Relaxed crystal structures

Ta7Fe6 (R-3m), relaxed in r2SCAN+rVV10:
{"group": "R-3m", "cell": {"a": 4.909, "c": 27.399}, "sites": [["Ta", "3a", 0, 0, 0], ["Ta", "6c", 0, 0, 0.1668], ["Ta", "6c", 0, 0, 0.349], ["Ta", "6c", 0, 0, 0.4525], ["Fe", "18h", 0.1642, 0.8358, 0.7443]]}

Y2In (P63/mmc), relaxed in revTPSS:
{"group": "P6_3/mmc", "cell": {"a": 5.351, "c": 6.696}, "sites": [["Y", "2a", 0, 0, 0], ["Y", "2c", "1/3", "2/3", 0.25], ["In", "2d", "1/3", "2/3", 0.75]]}

MnGa2 (P4/mmm), relaxed in r2SCAN+rVV10:
{"group": "P4/mmm", "cell": {"a": 4.29, "c": 2.624}, "sites": [["Mn", "1a", 0, 0, 0], ["Ga", "2e", 0, 0.5, 0.5]]}

MnGa2 (P-1), relaxed in r2SCAN+rVV10:
{"group": "P-1", "cell": {"a": 4.796, "b": 4.813, "c": 4.976, "alpha": 79.38, "beta": 62.92, "gamma": 61.39}, "sites": [["Mn", "2i", 0.1215, 0.2641, 0.2552], ["Ga", "2i", 0.2069, 0.0755, 0.7512], ["Ga", "2i", 0.4552, 0.6053, 0.2473]]}

Co2Ge (Pnma), relaxed in r2SCAN+rVV10:
{"group": "Pnma", "cell": {"a": 4.961, "b": 3.809, "c": 7.123}, "sites": [["Co", "4c", 0.0374, 0.25, 0.2244], ["Co", "4c", 0.1747, 0.25, 0.5626], ["Ge", "4c", 0.2019, 0.25, 0.8954]]}
